Cs2NaRhI4Br2 (C2/m)

This crystal was modelled from Rb2NaRhBr6 (P-3m1; itself a constructed crystal) by replacing 66.7% of the Br by I in an ordered pattern, then replacing Rb by Cs.

r2SCAN: meta-GGA DFT (our DFT code), gave the structure
HSE06: hybrid DFT (VASP), at the r2SCAN geometry
PBEsol: plane-wave DFT (VASP), relaxed for itself

Computing times, on virtual CPUs of a shared AMD EPYC server
Method | k-points | One run
r2SCAN (our DFT code) | 4×4×4 | 1.8 min on 1 CPU
PBEsol (VASP) | 4×4×4 | not given
r2SCAN+D3(BJ) (our DFT code) | 4×4×4 | 45 s on 1 CPU
MGGAC (VASP) | 4×4×4 | not given
HSE06 (VASP) | 2×2×2 | not given
DD-r2SCANH (VASP) | 2×2×2 | not given
One run is the wall time to compute the 10-atom cell from scratch, at fixed geometry with those k-points, plus any analysis of its bands, orbitals and charges, which differs between methods. One run of DD-r2SCANH (VASP) leaves out the run for its permittivity.

Spin-orbit coupling is left out of the properties listed below, though the crystal holds I. The formation energy's elemental references include the Br2 molecule and the I2 molecule.

Property | Method and value
Band gap (eV) | r2SCAN gives 1.58, HSE06 gives 2.27, PBEsol gives 1.34
Formation energy (eV/atom) | r2SCAN gives −1.379, PBEsol gives −1.231
Volume per atom (Å³) | r2SCAN gives 39.82, PBEsol gives 38.20
Bulk modulus (GPa) | PBEsol gives 8
Long-wavelength refractive index | r2SCAN gives 1.92, PBEsol gives 2.03
Shear modulus (GPa) | PBEsol gives 4

In r2SCAN the gap is indirect; the valence edge is mainly I p; the conduction edge is mainly Rh d and I p. The hybrid DD-r2SCANH in the program VASP disagrees on the band gap, giving 3.23 eV. LDA in the program GPAW disagrees on the volume per atom, giving 34.71 Å³.

At 0 K, r2SCAN finds no imaginary vibration at the zone centre.

The crystal is monoclinic, C2/m (No. 12), with a = 13.881 Å, b = 7.985 Å, c = 7.262 Å, β = 98.3°. Its sites are Na 2a (0, 0, 0); Br 4i (0.1435, 0, 0.322); I 8j (0.4099, 0.259, 0.272); Cs 4i (0.6573, 0, 0.289); Rh 2c (0, 0, 1/2). Na has 2 Br at 2.84 and 4 I at 3.14 Å; Rh has 2 Br at 2.53 and 4 I at 2.72 Å.